Relaxed point defects in BiTbTe (P4/nmm)

Each is one defect in a periodic cell, named by the atoms that it adds and removes. Nearby atoms may have rearranged, and its site needn't be the most stable one. Unless it was free, the lattice is the bulk crystal's, which may come from another functional.

One interstitial H atom (Bi4HTb4Te4), relaxed in r2SCAN+rVV10 with the lattice free:
13
Lattice="-4.344 -4.4794 -0.0001 -8.6881 0 -0.0001 21.7204 0.0001 -9.2562" pbc="T T T"
Bi 11.776 -3.366 -9.135
Bi 16.12 -3.366 -9.135
Bi 18.292 -1.127 -9.124
Bi 13.948 -1.127 -8.836
Tb 5.26 -3.525 -6.486
Tb 9.604 -3.208 -6.486
Te 7.359 -1.127 -5.667
Te 11.849 -1.127 -5.667
Te -3.428 -3.369 -3.333
Te 0.916 -3.363 -3.333
Tb -1.238 -1.127 -2.466
Tb 3.07 -1.127 -2.466
H 0.916 -1.127 -1.506
